Relaxed structures: amorphous SiO2/HfO2 with an oxide layer of 75% Bi and 25% B

Each slab has the added oxide between SiO2 below and HfO2 above. Learned potentials melted, quenched and relaxed it. DFT then relaxed only its middle, for up to 12 steps.

A slab (B2Bi6Hf24O108Si24), relaxed in r2SCAN:
164
Lattice="10.5 0 0 0 10.5 0 0 0 29" pbc="T T F"
O 7.487 4.775 5.061
O 4.785 4.361 5.171
O 6.222 2.207 5.334
O 2.153 3.563 5.531
O 9.976 4.324 5.495
O 9.567 6.902 5.527
Si 6.265 3.812 5.62
O 1.538 8.068 5.747
O 0.274 1.742 5.821
Si 8.825 5.439 5.824
O 9.984 9.557 5.916
O 6.051 10.086 5.894
O 8.296 1.01 5.987
Si 0.625 3.317 6.065
Si 3.409 4.463 6.054
O 2.889 5.972 6.075
O 4.306 8.141 6.151
Si 6.728 1.001 6.317
Si 10.488 8.053 6.265
Si 9.77 0.587 6.408
Si 2.859 7.511 6.515
Si 5.507 8.925 6.897
O 6.395 3.799 7.24
O 8.242 5.737 7.311
O 6.797 7.999 7.335
O 0.604 3.731 7.619
O 3.838 4.085 7.588
O 6.477 1.127 7.945
O 0.049 7.833 7.916
O 9.853 0.628 8.015
Si 7.15 6.618 8.128
O 2.609 7.785 8.099
Si 5.287 4.387 8.25
O 4.895 9.647 8.215
O 5.663 5.964 8.316
Si 1.237 8.114 8.96
Si 5.748 0.268 9.128
Si 0.827 3.502 9.186
O 1.106 9.688 9.448
Si 0.043 0.456 9.456
O 7.868 6.844 9.529
O 2.239 4.201 9.567
O 0.753 1.935 9.693
O 5.447 3.72 9.676
O 10.25 4.486 9.909
O 4.749 1.229 9.992
O 0.926 7.05 10.156
O 6.854 10.251 10.235
O 9.432 0.187 10.608
Si 4.991 2.647 10.786
Si 0.223 5.734 10.841
Si 2.823 4.621 11.021
O 3.969 5.758 11.018
Si 7.958 6.905 11.125
Si 8.098 10.02 11.297
O 3.543 3.194 11.427
O 8.268 8.428 11.483
O 9.337 6.13 11.616
O 1.446 5.132 11.798
O 6.58 6.343 11.75
O 5.994 2.695 12.01
Si 5.002 6.265 12.219
O 4.527 7.781 12.568
Bi 2.236 1.129 12.689
O 2.38 9.466 12.859
O 8.01 10.474 12.863
O 4.373 0.842 13.207
O 4.825 5.268 13.448
Si 3.431 8.473 13.544
Bi 5.03 3.165 13.9
O 2.913 2.847 14.023
B 4.655 0.248 14.388
Bi 0.121 6.599 14.396
O 2.547 7.396 14.362
Si 8.364 9.842 14.372
O 1.119 1.113 14.462
O 9.799 9.066 14.519
O 4.359 9.405 14.631
O 7.173 8.873 14.913
O 1.581 5.005 14.957
O 10.047 3.162 15.137
O 8.436 0.661 15.361
O 5.173 0.999 15.411
Hf 1.454 2.996 15.555
Bi 1.191 9.802 15.684
O 9.291 5.809 15.884
Bi 8.332 3.809 16.009
O 4.556 7.115 15.99
Hf 2.794 6.171 16.079
O 3.693 4.214 16.326
O 0.892 7.184 16.301
Hf 5.843 8.443 16.355
O 2.442 1.281 16.804
Si 8.946 0.679 16.911
O 0.062 0.515 17.062
B 4.804 4.232 17.099
Hf 4.374 1.27 17.254
O 1.038 3.844 17.417
O 4.775 9.766 17.366
O 5.439 3.064 17.497
O 8.611 2.123 17.554
O 5.347 5.358 17.579
Hf 10.394 5.869 17.702
O 8.3 9.908 17.665
O 1.922 9.38 17.921
O 8.821 4.568 17.98
O 2.081 5.967 18.117
O 6.328 7.853 18.327
Hf 1.672 0.713 18.845
O 9.709 7.406 18.754
O 5.4 1.031 18.98
O 3.126 2.312 18.977
Hf 1.962 3.964 19.237
Hf 5.41 6.213 19.307
Hf 9.174 3.205 19.423
Bi 1.943 7.929 19.444
Hf 8.913 9.091 19.386
Hf 5.247 9.493 19.38
O 0.46 2.263 19.473
O 4.063 7.724 19.549
Hf 5.68 2.893 19.667
O 0.139 4.86 19.843
O 7.447 2.343 19.927
O 3.845 4.847 19.899
O 0.081 10.095 19.881
O 3.347 10.258 19.942
O 6.809 4.945 19.965
O 7.131 9.837 20.047
O 1.878 3.642 21.584
O 5.38 3.639 21.582
O 8.875 3.641 21.581
O 1.882 8.892 21.588
O 5.376 8.891 21.582
O 8.877 8.89 21.585
O 1.878 0.92 21.78
O 5.376 0.919 21.781
O 8.877 0.917 21.778
O 1.879 6.17 21.779
O 5.378 6.168 21.776
O 8.879 6.169 21.779
Hf 0.127 5.057 22.066
Hf 3.628 5.056 22.065
Hf 7.127 5.056 22.065
Hf 0.128 10.307 22.069
Hf 3.627 10.305 22.07
Hf 7.126 10.306 22.067
Hf 1.878 2.393 23.169
Hf 5.377 2.393 23.169
Hf 8.877 2.394 23.166
Hf 1.88 7.641 23.171
Hf 5.378 7.642 23.167
Hf 8.878 7.642 23.17
O 0.125 3.689 23.54
O 3.629 3.688 23.54
O 7.128 3.69 23.543
O 0.127 8.938 23.544
O 3.631 8.937 23.546
O 7.125 8.939 23.541
O 0.127 1.248 23.593
O 3.626 1.246 23.595
O 7.128 1.247 23.591
O 0.129 6.497 23.593
O 3.629 6.495 23.591
O 7.128 6.497 23.591

A slab (B2Bi6Hf24O108Si24), relaxed in r2SCAN:
164
Lattice="10.5 0 0 0 10.5 0 0 0 29" pbc="T T F"
O 8.751 1.072 5.002
O 0.899 1.515 5.119
O 9.747 3.645 5.209
O 7.981 8.925 5.279
O 6.188 0.344 5.479
O 3.649 1.097 5.534
O 9.071 6.394 5.486
Si 9.928 2.061 5.589
Si 7.746 10.481 5.719
O 7.373 4.471 5.858
Si 8.949 4.845 5.991
Si 2.13 1.106 6.117
Si 8.864 7.868 6.161
O 10.311 8.581 6.24
Si 5.07 1.144 6.332
O 5.533 2.681 6.498
O 1.906 10.106 6.694
Si 6.373 3.944 7.009
O 9.815 1.931 7.218
O 8.029 0.079 7.325
O 2.064 2.247 7.25
O 5.334 5.141 7.349
Si 0.784 9.171 7.377
O 9.45 4.824 7.548
O 8.181 7.773 7.646
O 4.922 0.519 7.832
O 1.421 7.861 8.062
Si 9.256 0.728 8.157
O 7.304 3.575 8.302
O 10.433 10.126 8.389
O 3.167 4.187 8.499
Si 4.35 5.271 8.618
Si 2.384 2.801 8.714
O 3.718 6.763 8.697
Si 8.437 4.603 8.798
Si 7.596 7.5 9.076
O 3.254 9.356 9.09
Si 4.031 0.256 9.189
O 7.603 5.915 9.164
Si 2.611 7.848 9.213
O 3.142 1.592 9.433
O 0.969 3.028 9.406
O 6.217 8.363 9.355
O 8.896 1.155 9.688
O 5.316 5.038 9.929
O 9.226 4.201 10.115
Si 0.145 3.638 10.629
O 8.138 7.889 10.612
O 4.71 0.229 10.679
O 2.035 7.567 10.678
Si 6.562 8.334 10.977
O 1.032 4.82 11.241
Si 9.397 1.105 11.25
Si 5.381 5.563 11.46
O 5.489 7.242 11.546
O 10.3 2.409 11.617
O 10.264 10.3 11.638
O 3.845 5.138 11.844
Bi 0.36 6.643 11.926
O 6.59 9.537 11.998
Si 4.222 0.578 12.197
O 8.088 1.2 12.211
O 3.068 1.735 12.263
O 6.523 5.197 12.523
Si 6.902 0.363 12.876
O 5.534 1.207 12.937
O 3.666 9.802 13.039
Si 2.922 4.895 13.118
B 2.145 2.156 13.18
O 9.473 5.38 13.181
Bi 0.913 9.898 13.332
O 2.042 3.533 13.42
O 1.963 6.206 13.386
O 8.183 7.918 13.706
Bi 4.044 7.769 13.837
O 1.312 1.365 13.889
Hf 7.847 5.948 13.98
O 3.991 4.867 14.315
O 7.235 10.316 14.373
Si 8.359 9.155 14.711
O 9.768 9.975 14.658
O 5.704 7.001 15.217
Bi 0.851 4.406 15.548
O 6.931 4.663 15.5
O 3.167 8.269 15.709
O 8.933 6.251 15.802
Hf 4.98 4.986 15.971
O 2.409 5.761 16.273
O 8.154 8.785 16.293
O 9.328 3.107 16.375
O 0.643 7.849 16.429
Si 2.166 7.342 16.606
O 1.689 2.966 16.706
Bi 9.06 1.055 16.869
O 4.97 3.288 16.889
Hf 8.346 4.713 16.958
Bi 5.927 7.952 17.218
Hf 9.47 7.632 17.527
O 4.844 6.069 17.728
O 10.075 5.636 17.926
O 0.319 0.796 18.117
O 7.508 6.66 18.067
O 7.174 1.236 18.156
O 2.614 7.449 18.205
O 3.706 1.561 18.546
Hf 1.7 2.474 18.605
Hf 5.588 2.607 18.599
O 7.371 3.954 18.567
O 8.709 9.305 18.849
O 0.364 8.134 19.078
O 2.323 4.347 19.235
O 5.442 9.452 19.244
B 1.78 7.909 19.328
O 0.009 3.323 19.364
Hf 3.788 5.701 19.507
O 5.166 4.198 19.744
Hf 7.27 10.454 19.738
Hf 3.816 0.018 19.826
Hf 0.295 5.155 19.762
Hf 7.036 5.501 19.811
O 2.24 9.178 19.824
Hf 0.146 10.18 19.797
O 9.013 0.882 20.341
O 1.831 1.13 20.269
O 5.566 1.271 20.31
O 8.947 6.093 20.306
O 1.944 6.703 20.265
O 5.466 6.678 20.299
O 0.213 0.002 21.925
O 3.713 5.245 21.927
O 7.214 5.246 21.925
O 0.221 5.252 21.93
O 3.715 10.497 21.922
O 7.218 10.495 21.923
O 0.216 2.53 22.116
O 3.716 2.523 22.119
O 7.218 2.522 22.119
O 0.218 7.778 22.119
O 3.716 7.771 22.121
O 7.217 7.772 22.119
Hf 1.964 1.411 22.405
Hf 5.465 1.409 22.406
Hf 8.968 1.41 22.408
Hf 1.966 6.659 22.413
Hf 5.466 6.659 22.41
Hf 8.968 6.661 22.409
Hf 0.217 3.995 23.511
Hf 3.715 3.994 23.51
Hf 7.217 3.994 23.508
Hf 0.217 9.248 23.509
Hf 3.717 9.245 23.507
Hf 7.218 9.245 23.508
O 1.965 0.04 23.877
O 5.466 0.038 23.879
O 8.964 0.038 23.883
O 1.964 2.846 23.934
O 5.467 2.846 23.933
O 8.968 2.846 23.936
O 1.966 5.289 23.89
O 5.465 5.287 23.883
O 8.963 5.288 23.88
O 1.966 8.099 23.937
O 5.467 8.097 23.933
O 8.968 8.097 23.936

A slab (B2Bi6Hf24O108Si24), relaxed in r2SCAN:
164
Lattice="10.5 0 0 0 10.5 0 0 0 30" pbc="T T F"
O 8.5 3.417 5.168
O 6.526 1.433 5.687
Si 7.221 2.867 6.088
O 3.839 0.305 6.256
O 5.876 3.805 6.301
Si 9.366 3.855 6.558
Si 5.399 0.698 6.653
O 9.153 5.465 6.71
O 0.466 3.497 6.778
O 6.089 9.77 6.921
O 1.533 9.385 7.107
Si 2.679 0.043 7.404
O 8.234 2.994 7.44
O 3.312 3.668 7.401
O 7.688 7.738 7.498
O 1.906 1.447 7.636
Si 4.943 3.433 7.611
Si 1.785 3.06 7.703
O 5.182 1.82 7.843
Si 8.811 6.591 7.831
O 10.291 7.312 8.023
Si 6.584 8.789 8.088
Si 1.046 8.331 8.286
O 2.461 7.602 8.73
O 5.242 8.067 8.711
O 5.672 4.279 8.791
O 3.459 9.999 8.75
O 8.081 5.749 9.028
O 7.314 9.8 9.137
O 1.367 3.552 9.199
Si 3.756 8.474 9.282
O 0.505 9.265 9.5
Si 6.713 5.066 9.759
O 3.757 3.623 10.526
O 6.031 6.297 10.579
Si 2.121 3.622 10.694
Si 7.541 9.762 10.736
O 6.599 3.909 10.941
O 3.794 8.567 10.865
Si 0.068 9.415 11.01
O 9.086 9.964 10.998
O 1.388 4.891 11.434
O 7.171 8.371 11.416
O 6.742 0.445 11.452
Si 5.076 3.656 11.564
O 0.405 7.998 11.732
O 1.885 2.421 11.801
Si 6.416 7.057 11.962
O 0.749 10.481 12.025
O 5.224 2.249 12.368
Si 4.09 8.73 12.435
O 4.652 4.81 12.602
Si 5.824 0.806 12.719
O 9.498 4.94 12.782
O 5.168 7.609 12.838
O 4.616 10.209 12.846
Si 0.601 5.035 12.862
O 7.328 6.262 12.982
Si 1.196 7.933 13.154
O 2.724 8.422 13.197
Si 1.901 2.499 13.437
Si 0.237 0.041 13.572
O 1.06 6.41 13.588
O 9.187 0.339 13.833
O 1.054 3.823 13.849
Si 8.402 5.464 13.903
O 6.636 0.793 14.142
O 1.163 1.224 14.165
O 3.319 2.581 14.174
O 0.506 9.03 14.179
Bi 4.538 4.332 14.65
O 7.597 4.311 14.69
O 9.166 6.496 14.869
Si 8.019 0.415 14.976
O 3.037 5.742 15.168
O 7.933 9.51 15.781
O 8.429 1.585 16.023
Bi 3.559 0.738 16.092
B 2.312 5.21 16.176
Bi 10.218 7.39 16.432
Bi 7.152 3.291 16.584
O 2.603 3.9 16.605
O 1.293 5.794 16.893
Bi 6.584 8.274 16.889
O 4.432 2.42 16.992
Bi 0.198 2.618 16.971
O 1.679 0.728 17.165
O 4.826 4.746 17.239
O 5.118 10.178 17.165
B 3.852 3.678 17.398
O 8.889 4.125 17.418
O 8.408 7.066 17.398
O 10.103 1.385 18.7
O 0.563 3.682 18.753
O 6.563 6.594 18.846
O 6.994 9.201 18.803
O 6.923 1.269 18.91
O 3.41 3.83 18.86
Hf 8.383 5.542 18.946
O 10.337 6.381 18.948
O 10.301 9.299 18.933
O 6.779 4.081 19
O 3.321 6.455 18.959
O 3.213 9.229 18.954
O 3.387 1.174 19.096
Hf 1.628 0.061 19.169
Hf 5.104 0.148 19.185
Hf 1.612 5.394 19.201
Hf 8.597 0.124 19.332
Hf 5.017 5.322 19.275
Hf 3.344 2.623 20.511
Hf 6.891 2.705 20.465
Hf 10.356 2.759 20.451
Hf 3.275 7.929 20.459
Hf 6.748 7.93 20.494
Hf 10.307 7.926 20.455
O 1.493 1.541 20.615
O 8.488 6.872 20.57
O 5.174 1.624 20.699
O 8.739 4.154 20.707
O 1.539 6.83 20.698
O 8.645 1.564 20.768
O 5.042 6.845 20.782
O 5.162 9.397 20.822
O 1.645 4.143 20.916
O 5.028 4.111 20.929
O 1.539 9.339 20.918
O 8.553 9.382 20.923
O 3.344 2.99 22.576
O 6.841 2.994 22.579
O 10.347 2.998 22.575
O 3.346 8.242 22.567
O 6.845 8.245 22.572
O 10.345 8.247 22.576
O 3.347 0.269 22.77
O 6.847 0.273 22.765
O 10.347 0.274 22.762
O 3.345 5.516 22.764
O 6.846 5.52 22.766
O 10.344 5.524 22.773
Hf 1.592 4.405 23.058
Hf 5.095 4.401 23.058
Hf 8.596 4.408 23.06
Hf 1.595 9.656 23.054
Hf 5.097 9.655 23.054
Hf 8.597 9.656 23.054
Hf 3.346 1.739 24.161
Hf 6.846 1.739 24.16
Hf 10.347 1.741 24.156
Hf 3.346 6.989 24.151
Hf 6.846 6.992 24.155
Hf 10.346 6.994 24.161
O 1.592 3.033 24.533
O 5.091 3.034 24.537
O 8.598 3.032 24.53
O 1.598 8.284 24.527
O 5.095 8.284 24.526
O 8.595 8.286 24.528
O 1.594 0.591 24.583
O 5.099 0.592 24.582
O 8.597 0.591 24.582
O 1.598 5.843 24.584
O 5.096 5.843 24.578
O 8.593 5.844 24.589

A slab (B2Bi6Hf24O108Si24), relaxed in r2SCAN:
164
Lattice="10.5 0 0 0 10.5 0 0 0 29" pbc="T T F"
O 1.021 2.878 5.089
O 8.848 3.365 5.069
O 9.662 0.844 5.219
O 8.934 8.699 5.216
O 3.728 3.622 5.254
O 1.872 5.429 5.276
O 8.555 5.945 5.298
O 5.6 1.878 5.557
Si 10.038 2.383 5.609
O 6.349 4.383 5.551
Si 2.183 3.877 5.684
Si 7.954 4.515 5.815
O 3.03 7.819 5.903
Si 5.149 3.364 6.003
Si 9.135 7.288 6.018
Si 8.817 10.15 5.951
O 4.617 9.996 6.072
O 7.244 10.468 6.068
Si 1.817 6.752 6.231
O 0.26 7.228 6.196
Si 5.798 0.552 6.448
Si 4.233 8.568 6.738
O 5.679 7.827 6.933
O 10.024 2.492 7.237
O 2.139 3.711 7.305
O 8.171 4.303 7.43
O 8.223 7.359 7.377
O 9.385 9.998 7.452
O 4.959 3.397 7.63
O 2.187 6.271 7.742
O 5.723 0.973 8.03
Si 6.803 7.678 8.102
Si 9.48 3.697 8.179
O 1.15 9.013 8.25
O 0.044 4.913 8.281
Si 1.66 4.864 8.338
O 3.749 8.803 8.252
Si 10.202 9.527 8.734
Si 5.298 2.336 8.823
O 6.269 6.494 9.093
O 7.059 8.938 9.145
Si 2.456 8.824 9.176
O 9.503 8.338 9.628
O 10.351 0.289 9.732
O 6.507 2.921 9.746
O 9.294 3.164 9.675
O 2.186 4.602 9.819
O 4.075 2.092 9.886
O 2.314 7.518 10.118
O 2.632 10.062 10.187
Si 8.105 8.685 10.409
Si 6.091 6.559 10.709
O 4.675 7.151 11.209
O 7.36 7.484 11.243
Si 10.009 0.236 11.325
Si 9.515 3.209 11.28
Si 6.531 3.517 11.265
O 6.106 5.071 11.298
Si 1.86 4.512 11.402
O 8.558 9.924 11.381
Si 3.905 2.195 11.518
Si 3.088 7.26 11.518
O 0.262 4.223 11.632
O 9.856 1.744 11.834
Si 2.416 10.062 11.792
O 2.783 3.294 11.932
O 8.034 3.532 11.877
O 5.387 2.651 12.075
O 2.387 5.901 12.104
O 0.821 10.144 12.081
O 3.379 0.814 12.23
O 2.906 8.621 12.416
O 8.967 8.452 13.915
Bi 7.766 6.806 14.291
O 6.244 8.219 14.418
Bi 7.046 10.192 14.386
O 10.183 0.568 14.629
B 10.232 1.827 14.765
O 10.266 3.081 14.779
O 5.306 0.068 15.493
Bi 4.056 2.18 15.719
Bi 1.158 5.099 15.718
Bi 3.962 8.862 15.711
O 5.008 4.125 15.914
Bi 9.891 8.987 15.851
O 2.346 3.461 16.242
O 2.32 6.812 16.205
O 8.516 7.073 16.197
O 8.107 10.109 16.176
O 2.698 10.447 16.226
O 7.303 3.769 16.349
B 6.154 4.48 16.544
O 6.191 5.521 17.518
O 1.037 5.096 17.836
O 3.914 1.872 17.854
O 3.9 8.565 17.89
O 6.572 1.529 17.986
O 9.116 1.603 18.019
O 1.341 8.707 18.049
O 6.596 8.651 18.01
O 1.368 1.649 18.115
O 9.158 8.678 18.056
Hf 7.859 3.193 18.197
O 8.812 5.094 18.174
O 3.577 5.163 18.239
Hf 7.78 6.922 18.205
Hf 2.457 6.918 18.276
Hf 2.422 10.434 18.288
Hf 7.729 10.372 18.326
Hf 2.432 3.427 18.398
Hf 5.194 1.662 19.517
O 6.27 3.516 19.486
Hf 5.101 5.203 19.522
Hf 5.213 8.624 19.537
Hf 10.415 1.639 19.58
Hf 10.257 5.139 19.564
Hf 10.451 8.646 19.602
O 1.004 6.822 19.712
O 6.302 6.829 19.714
O 0.996 3.477 19.815
O 6.278 10.384 19.832
O 1.016 10.396 19.852
O 3.768 10.459 19.854
O 3.767 3.309 20.015
O 8.995 3.333 20.008
O 8.98 6.944 19.963
O 3.758 7.018 19.982
O 8.985 10.395 19.99
O 4.891 1.659 21.675
O 10.138 1.656 21.655
O 4.888 5.158 21.674
O 10.138 5.151 21.659
O 4.891 8.653 21.673
O 10.138 8.657 21.657
O 7.61 8.652 21.849
O 2.362 1.655 21.862
O 7.609 1.652 21.858
O 2.364 5.152 21.864
O 7.609 5.154 21.852
O 2.365 8.657 21.863
Hf 8.727 3.404 22.137
Hf 8.729 6.903 22.137
Hf 8.727 10.403 22.136
Hf 3.48 3.403 22.16
Hf 3.481 6.905 22.157
Hf 3.479 10.406 22.156
Hf 0.886 1.653 23.245
Hf 0.89 5.15 23.247
Hf 0.89 8.654 23.244
Hf 6.145 1.651 23.256
Hf 6.146 5.153 23.253
Hf 6.147 8.65 23.252
O 4.851 3.407 23.633
O 10.095 3.403 23.612
O 4.85 6.905 23.633
O 10.097 6.904 23.611
O 4.85 10.406 23.628
O 10.094 10.409 23.61
O 2.038 3.401 23.681
O 7.294 3.404 23.67
O 2.036 6.903 23.674
O 7.294 6.903 23.668
O 2.035 10.404 23.677
O 7.293 10.397 23.67

A slab (B2Bi6Hf24O108Si24), relaxed in r2SCAN:
164
Lattice="10.5 0 0 0 10.5 0 0 0 30" pbc="T T F"
O 0.058 4.29 5.439
O 0.013 8.662 5.431
O 9.067 2.102 5.548
O 8.322 10.027 5.51
O 1.52 6.485 5.682
O 8.272 7.332 5.705
O 6.614 1.457 5.829
O 2.605 4.09 5.804
O 2.578 8.879 5.771
O 8.034 4.657 5.901
Si 9.26 3.594 6.108
Si 9.034 8.709 6.081
Si 8.101 0.973 6.184
Si 1.323 4.971 6.179
Si 1.286 8.006 6.159
O 4.821 10.1 6.194
O 4.25 2.17 6.288
O 4.728 7.453 6.325
O 4.949 4.838 6.627
Si 3.943 8.838 6.621
Si 5.319 1.043 6.684
Si 3.852 3.66 6.716
Si 8.076 6.075 6.708
Si 5.199 6.271 7.331
O 6.773 6.34 7.592
O 9.481 3.463 7.725
O 9.126 8.83 7.705
O 8.233 0.871 7.807
O 1.112 4.947 7.807
O 9.29 6.03 7.79
O 1.049 8.034 7.772
O 3.565 8.89 8.2
O 5.707 0.946 8.274
O 3.523 3.583 8.277
Si 10.117 4.784 8.429
Si 10.39 8.672 8.708
O 4.507 6.543 8.778
Si 7.152 0.854 9.026
O 1.491 1.993 9.053
O 0.223 10.184 9.167
Si 3.956 7.916 9.406
Si 2.715 2.986 9.544
O 7.199 2.326 9.728
Si 0.505 1.053 9.981
O 10.102 5.136 9.979
O 10.218 7.791 10.077
O 9.697 1.994 10.181
O 7.349 10.272 10.214
O 1.934 4.133 10.351
O 2.748 8.037 10.529
O 4.911 8.622 10.561
O 3.788 2.431 10.658
Si 8.328 2.493 10.852
Si 10.398 6.437 10.932
B 3.704 8.74 11.264
O 1.012 0.679 11.464
O 8.317 3.959 11.456
O 1.334 6.16 11.679
Si 1.641 4.558 11.877
Si 7.452 10.469 11.858
O 7.932 1.522 12.103
Si 4.061 2.847 12.227
O 9.337 6.239 12.167
O 3.463 9.483 12.348
O 8.602 9.572 12.514
O 5.526 3.407 12.568
O 0.254 4.014 12.576
Si 9.231 4.655 12.591
O 5.981 10.386 12.567
O 2.892 3.922 12.699
Bi 0.228 9.92 12.98
O 3.868 1.475 13.117
Si 4.467 10.467 13.19
O 8.516 4.355 13.999
Bi 6.833 2.942 14.177
O 5.915 6.362 14.24
O 0.083 0.914 14.332
O 4.402 9.951 14.689
Bi 6.779 8.421 14.811
B 5.296 5.467 14.994
Bi 1.446 2.174 15.407
O 3.969 5.491 15.395
O 5.973 4.293 15.46
O 1.37 5.387 15.643
Bi 9.637 5.504 16.028
O 2.527 7.689 16.116
O 7.004 10.309 16.073
Si 2.712 6.071 16.18
O 7.997 7.452 16.201
O 10.345 3.412 16.386
O 5.375 7.962 16.383
O 2.21 0.255 16.526
Hf 3.745 9.228 16.461
O 2.562 3.039 17.36
O 5.167 1.937 17.743
Hf 6.695 7.081 17.732
Hf 6.684 0.483 17.836
O 8.07 5.398 17.774
O 5.349 5.648 17.939
O 2.745 5.849 17.883
O 4.93 9.885 17.931
O 7.971 2.087 18.064
Bi 6.558 3.771 18.111
O 0.196 8.792 18.132
Hf 0.855 3.803 18.206
O 0.08 5.767 18.158
O 0.457 1.708 18.25
Hf 1.395 10.434 18.379
O 2.77 8.835 18.536
Hf 1.412 7.262 18.741
O 8.378 10.322 18.829
Hf 3.64 2.443 18.892
O 8.032 7.478 19.198
O 9.704 3.676 19.405
Hf 9.323 1.651 19.503
O 5.197 7.552 19.493
O 2.869 0.763 19.622
Hf 4.161 5.805 19.59
O 4.761 3.824 19.82
Hf 8.97 5.609 19.768
Hf 9.314 8.902 19.79
O 2.036 3.746 19.93
Hf 4.479 9.412 19.852
O 5.938 0.285 20.044
O 0.233 10.42 20.177
O 7.285 4.402 20.251
O 0.018 7.296 20.277
O 2.483 6.726 20.41
O 8.168 1.517 21.178
O 0.2 2.045 21.377
O 3.132 9.534 21.406
O 10.37 5.193 21.479
O 8.176 6.345 21.553
O 8.348 9.175 21.608
O 4.759 5.559 21.669
O 5.664 8.933 21.75
Hf 1.553 0.382 21.95
Hf 1.267 3.728 21.915
Hf 6.251 4.04 21.936
Hf 6.693 0.279 22.018
O 5.556 2.118 22.09
Hf 1.159 6.989 22.172
O 0.701 8.958 22.286
O 2.58 2.278 22.442
Hf 6.831 7.462 22.697
Hf 9.251 1.963 22.86
O 2.195 5.184 22.921
O 7.884 3.459 22.982
Hf 9.039 5.271 23.078
Hf 4.039 9.098 23.153
Hf 9.424 9.242 23.319
O 6.761 5.534 23.384
O 2.742 7.512 23.379
O 8.073 0.42 23.526
O 0.071 0.514 23.471
Hf 4.166 1.869 23.523
O 10.347 3.652 23.503
Hf 4.049 5.771 23.484
O 5.357 0.179 23.643
O 10.122 6.931 23.563
O 2.844 0.161 23.683
O 5.128 7.484 23.917
O 4.496 3.819 23.998
O 7.89 8.22 24.09

A slab (B2Bi6Hf24O108Si24), relaxed in r2SCAN:
164
Lattice="10.5 0 0 0 10.5 0 0 0 29" pbc="T T F"
O 4.976 3.59 5.106
O 7.311 4.863 5.157
O 5.118 6.359 5.166
O 6.064 8.851 5.218
O 5.819 0.955 5.307
O 8.28 0.032 5.439
O 8.697 2.614 5.412
O 0.345 1.408 5.485
O 3.318 1.573 5.584
Si 5.746 4.946 5.622
O 3.46 8.271 5.821
Si 6.719 10.214 5.843
Si 4.845 2.131 5.858
O 9.864 5.05 5.915
Si 5.002 7.804 5.896
Si 9.296 1.217 5.988
Si 8.514 4.124 5.97
Si 1.825 1.175 6.162
O 1.703 10.051 6.168
O 1.164 7.209 6.373
Si 2.095 8.552 6.648
Si 0.31 5.913 6.947
O 5.679 4.941 7.255
O 5.481 2.404 7.368
O 1.847 2.175 7.45
O 7.958 3.794 7.466
O 5.318 7.782 7.496
O 6.62 9.999 7.48
O 9.252 0.925 7.618
O 1.253 4.799 7.679
Si 6.4 3.652 7.939
O 9.771 6.56 7.973
O 2.117 8.838 8.246
Si 1.799 3.466 8.429
Si 5.643 9.071 8.429
O 8.858 8.914 8.647
O 4.357 10.012 8.747
Si 9.325 10.483 8.938
O 3.037 4.244 9.203
Si 9.32 7.481 9.185
O 3.435 7.019 9.432
Si 3.225 8.683 9.364
O 0.355 0.209 9.49
O 6.282 3.685 9.518
O 0.868 2.862 9.63
O 8.032 6.649 9.711
O 6.26 8.653 9.854
Si 2.99 5.59 10.15
O 8.364 0.517 10.151
Si 0.908 1.444 10.435
O 10.37 7.686 10.428
O 1.51 5.765 10.864
O 2.807 9.009 10.873
O 2.399 1.224 11.019
Si 6.721 3.642 11.055
O 8.185 2.947 11.168
Si 7.952 6.361 11.278
O 4.022 5.264 11.353
Si 8.702 1.444 11.461
Si 6.144 8.614 11.463
O 6.883 5.198 11.583
Si 0.306 6.578 11.573
O 10.313 1.497 11.653
O 9.376 5.792 11.8
O 5.683 2.816 11.941
O 5.053 7.542 11.911
O 7.524 7.816 12.002
O 5.587 10.03 12.051
Bi 3.359 10.362 12.254
Si 4.426 6.232 12.576
O 8.003 0.857 12.818
O 0.578 7.118 13.084
O 3.175 6.801 13.435
Bi 6.262 1.759 13.661
O 5.294 5.489 13.763
O 2.571 4.025 13.986
O 7.547 3.358 14.221
O 1.019 2.221 14.399
Bi 7.38 5.902 14.5
O 10.135 5.081 14.601
Si 0.133 6.639 14.615
B 1.907 3.215 14.822
Bi 8.427 9.588 15.01
B 0.728 1.066 15.132
Bi 3.354 5.651 15.146
O 9.349 7.501 15.092
O 9.917 0.674 15.214
Bi 9.213 3.328 15.467
O 6.916 0.504 15.728
O 1.39 6.871 15.675
O 6.523 7.399 15.71
O 1.715 0.459 15.828
O 2.042 3.434 16.177
O 7.766 4.794 16.458
O 7.981 9.205 17.345
O 5.43 2.21 17.607
O 8.021 2.197 17.595
Hf 6.547 7.576 17.648
O 0.109 9.024 17.614
O 2.632 8.988 17.618
Hf 6.75 0.451 17.703
O 0.103 5.531 17.701
O 5.569 5.637 17.747
O 2.678 5.657 17.726
O 5.402 9.239 17.68
Hf 1.365 0.135 17.755
O 0.386 2.094 17.809
Hf 6.699 3.841 17.917
Hf 1.456 7.328 17.869
Hf 1.416 3.961 17.967
O 8.152 7.209 18.917
O 2.945 0.589 18.953
Hf 4.022 9.133 19.147
Hf 9.262 9.091 19.086
Hf 4.246 2.099 19.246
Hf 9.371 2.068 19.161
O 2.971 3.673 19.185
Hf 4.11 5.674 19.181
O 8.17 0.338 19.268
O 8.161 4.025 19.275
Hf 9.375 5.633 19.252
O 2.901 7.375 19.444
O 0.162 0.274 19.592
O 5.441 0.4 19.643
O 0.167 7.366 19.619
O 5.403 7.434 19.578
O 0.174 3.862 19.691
O 5.47 3.873 19.667
O 4.279 2.122 21.302
O 9.53 2.117 21.301
O 4.282 5.614 21.297
O 9.529 5.619 21.297
O 4.279 9.131 21.294
O 9.528 9.13 21.293
O 1.555 2.12 21.5
O 6.805 2.116 21.491
O 1.552 5.617 21.494
O 6.803 5.612 21.498
O 1.552 9.121 21.491
O 6.801 9.116 21.494
Hf 0.436 0.37 21.785
Hf 5.686 0.367 21.783
Hf 0.438 3.866 21.789
Hf 5.686 3.863 21.788
Hf 0.439 7.369 21.781
Hf 5.692 7.365 21.784
Hf 3.023 2.118 22.888
Hf 8.27 2.114 22.883
Hf 3.024 5.617 22.88
Hf 8.274 5.613 22.882
Hf 3.023 9.121 22.878
Hf 8.274 9.118 22.88
O 4.316 7.37 23.25
O 9.566 7.371 23.25
O 1.87 0.367 23.312
O 4.312 0.37 23.256
O 7.119 0.367 23.309
O 9.561 0.366 23.258
O 1.874 3.871 23.314
O 4.314 3.868 23.26
O 7.122 3.862 23.313
O 9.562 3.869 23.257
O 1.877 7.369 23.303
O 7.127 7.364 23.309
